Relaxed structures: Fm-3m Ag(111) on P-31m Ta2N(0001)

13 cells of Ag(111) on 4 of Ta2N(0001), with [3-41] along [11-20]; the film is strained by +1.4% and +1.4% in the plane and −0.9% along its normal. The learned potential PET-MAD placed the film on the substrate, for up to three pairs of terminations. DFT then relaxed up to 6 Å on each side of the interface, with the rest of the substrate held and the rest of the film rigid, and the same atoms of each slab alone.

The strained slab of Fm-3m Ag(111) alone (Ag65), relaxed in r2SCAN+rVV10:
65
Lattice="10.5583 0 0 -5.2791 9.1437 0 0 0 22.4" pbc="T T F"
Ag 0.873 0.276 6.579
Ag 8.589 0.98 6.58
Ag 5.746 1.682 6.579
Ag 2.904 2.385 6.579
Ag 0.062 3.09 6.579
Ag 7.777 3.792 6.579
Ag 4.934 4.495 6.579
Ag 2.092 5.199 6.579
Ag -0.751 5.902 6.579
Ag -3.594 6.605 6.579
Ag 4.122 7.309 6.579
Ag 1.279 8.012 6.579
Ag -1.563 8.715 6.579
Ag 6.959 0.502 8.885
Ag 4.117 1.205 8.885
Ag 1.274 1.909 8.885
Ag 8.991 2.612 8.885
Ag 6.147 3.315 8.885
Ag 3.305 4.019 8.885
Ag 0.463 4.723 8.885
Ag -2.381 5.426 8.885
Ag 5.336 6.129 8.885
Ag 2.493 6.832 8.886
Ag -0.35 7.535 8.885
Ag -3.193 8.239 8.885
Ag 4.523 8.942 8.886
Ag 5.333 0.034 11.197
Ag 2.49 0.737 11.197
Ag -0.353 1.44 11.197
Ag 7.363 2.144 11.197
Ag 4.52 2.847 11.197
Ag 1.678 3.55 11.197
Ag -1.165 4.254 11.197
Ag 6.551 4.957 11.197
Ag 3.708 5.66 11.197
Ag 0.866 6.364 11.197
Ag -1.977 7.067 11.197
Ag 5.739 7.771 11.197
Ag 2.896 8.474 11.197
Ag 0.863 0.271 13.52
Ag 8.579 0.974 13.52
Ag 5.736 1.678 13.52
Ag 2.893 2.381 13.52
Ag 0.051 3.084 13.52
Ag 7.766 3.788 13.52
Ag 4.924 4.491 13.52
Ag 2.081 5.194 13.52
Ag -0.761 5.898 13.52
Ag -3.604 6.601 13.52
Ag 4.112 7.305 13.52
Ag 1.269 8.008 13.52
Ag -1.573 8.711 13.52
Ag 6.957 0.504 15.851
Ag 4.114 1.208 15.851
Ag 1.271 1.911 15.851
Ag 8.987 2.615 15.851
Ag 6.144 3.318 15.851
Ag 3.302 4.021 15.851
Ag 0.459 4.725 15.851
Ag -2.384 5.428 15.851
Ag 5.332 6.131 15.851
Ag 2.49 6.835 15.851
Ag -0.353 7.538 15.851
Ag -3.196 8.241 15.851
Ag 4.52 8.945 15.851

The interface (Ag65N36Ta72), relaxed in r2SCAN+rVV10:
173
Lattice="10.5583 0 0 -5.2791 9.1437 0 0 0 38.4" pbc="T T F"
N 2.642 1.527 6.623
N 7.921 1.527 6.623
N 0.002 6.098 6.623
N 5.281 6.098 6.623
Ta 1.798 0.024 7.589
Ta 7.077 0.024 7.589
Ta 4.363 1.557 7.593
Ta 9.643 1.557 7.593
Ta 1.758 3.008 7.585
Ta 7.037 3.008 7.585
Ta -0.842 4.596 7.589
Ta 4.437 4.596 7.589
Ta 1.724 6.129 7.593
Ta 7.003 6.129 7.593
Ta -0.882 7.58 7.585
Ta 4.397 7.58 7.585
N 0.002 0.004 8.797
N 5.282 0.004 8.797
N -2.637 4.576 8.797
N 2.642 4.576 8.797
Ta 3.515 0 9.972
Ta 8.794 0 9.972
Ta 0.887 1.527 9.977
Ta 6.166 1.527 9.977
Ta 3.519 3.042 9.97
Ta 8.798 3.042 9.97
Ta 0.876 4.572 9.972
Ta 6.155 4.572 9.972
Ta -1.753 6.099 9.977
Ta 3.526 6.099 9.977
Ta 0.88 7.614 9.97
Ta 6.159 7.614 9.97
N 2.642 1.526 11.222
N 7.921 1.526 11.222
N -0.001 3.049 11.217
N 5.278 3.049 11.217
N 0.002 6.097 11.222
N 5.281 6.097 11.222
N -2.64 7.621 11.217
N 2.639 7.621 11.217
Ta 1.76 0 12.468
Ta 7.039 0 12.468
Ta -0.88 1.524 12.468
Ta 4.399 1.524 12.468
Ta 1.76 3.048 12.468
Ta 7.039 3.048 12.468
Ta -0.88 4.572 12.468
Ta 4.399 4.572 12.468
Ta -3.519 6.096 12.468
Ta 1.76 6.096 12.468
Ta -0.88 7.62 12.468
Ta 4.399 7.62 12.468
N 0 0 13.681
N 5.279 0 13.681
N -2.64 4.572 13.681
N 2.64 4.572 13.681
Ta 3.519 0 14.894
Ta 8.798 0 14.894
Ta 0.88 1.524 14.894
Ta 6.159 1.524 14.894
Ta -1.76 3.048 14.894
Ta 3.519 3.048 14.894
Ta 0.88 4.572 14.894
Ta 6.159 4.572 14.894
Ta -1.76 6.096 14.894
Ta 3.52 6.096 14.894
Ta -4.399 7.62 14.894
Ta 0.88 7.62 14.894
N 2.643 1.52 16.141
N 7.923 1.522 16.138
N -0.001 3.048 16.141
N 5.28 3.046 16.141
N -0.002 6.094 16.138
N 5.281 6.089 16.137
N -2.64 7.617 16.143
N 2.639 7.62 16.152
Ta 7.042 0.009 17.402
Ta -0.868 1.528 17.388
Ta 4.407 1.535 17.399
Ta 1.749 3.045 17.388
Ta 7.038 3.05 17.384
Ta -0.882 4.567 17.39
Ta 4.405 4.563 17.392
Ta -3.513 6.093 17.392
Ta 1.754 6.09 17.395
Ta -0.888 7.623 17.389
Ta 4.408 7.615 17.39
Ta -3.508 9.136 17.395
N 2.632 4.569 18.562
N 7.919 4.561 18.589
N 0.006 9.142 18.573
N 5.284 9.126 18.563
Ta 3.469 9.133 19.744
Ta 0.871 1.499 19.812
Ta 3.506 3.029 19.779
Ta 8.76 2.965 19.783
Ta 0.876 4.472 19.846
Ta 6.127 4.606 19.804
Ta -1.699 6.088 19.799
Ta 3.542 6.127 19.76
Ta -4.326 7.643 19.845
Ta 0.899 7.556 19.752
Ta -1.754 9.136 19.81
Ta 6.071 1.547 19.875
N 2.636 7.61 20.665
N -0.066 2.977 20.779
N 5.238 3.108 20.787
N -2.567 7.579 20.792
Ag 10.063 0.332 22.343
Ag 7.384 1.187 22.349
Ag 3.189 4.709 22.321
Ag 0.415 5.702 22.344
Ag 5.314 6.564 22.316
Ag -0.139 8.444 22.342
Ag 4.188 1.853 22.489
Ag 1.468 2.601 22.522
Ag -3.101 9.003 22.531
Ag -1.408 3.43 22.64
Ag 6.384 3.889 22.633
Ag -2.42 6.056 22.608
Ag 2.618 7.516 22.782
Ag 3.82 0.222 24.816
Ag 0.971 0.971 24.823
Ag 8.736 1.616 24.801
Ag 5.865 2.3 24.834
Ag 3.048 3.061 24.815
Ag 0.213 3.8 24.838
Ag 5.003 5.154 24.777
Ag 2.18 5.828 24.849
Ag -0.641 6.62 24.79
Ag -3.529 7.291 24.828
Ag 4.291 7.981 24.849
Ag 7.883 4.462 24.908
Ag 1.363 8.719 24.852
Ag 8.303 0.009 27.155
Ag 5.461 0.712 27.155
Ag 2.618 1.415 27.155
Ag -0.224 2.119 27.155
Ag 7.491 2.822 27.155
Ag 4.649 3.525 27.155
Ag 1.806 4.229 27.155
Ag -1.037 4.932 27.155
Ag 6.679 5.636 27.155
Ag 3.836 6.339 27.155
Ag 0.994 7.042 27.155
Ag -1.849 7.746 27.155
Ag -4.691 8.449 27.155
Ag 9.929 0.481 29.479
Ag 7.086 1.185 29.479
Ag 4.244 1.888 29.479
Ag 1.401 2.591 29.479
Ag -1.441 3.295 29.479
Ag 6.274 3.998 29.479
Ag 3.432 4.702 29.479
Ag 0.589 5.405 29.479
Ag -2.254 6.108 29.479
Ag 5.462 6.812 29.479
Ag 2.619 7.515 29.479
Ag -0.223 8.218 29.479
Ag -3.066 8.922 29.479
Ag 3.838 0.244 31.809
Ag 0.995 0.948 31.809
Ag 8.711 1.651 31.809
Ag 5.868 2.354 31.809
Ag 3.026 3.058 31.809
Ag 0.183 3.761 31.809
Ag 7.899 4.465 31.809
Ag 5.056 5.168 31.809
Ag 2.214 5.871 31.809
Ag -0.629 6.575 31.809
Ag -3.472 7.278 31.809
Ag 4.244 7.981 31.809
Ag 1.401 8.685 31.809
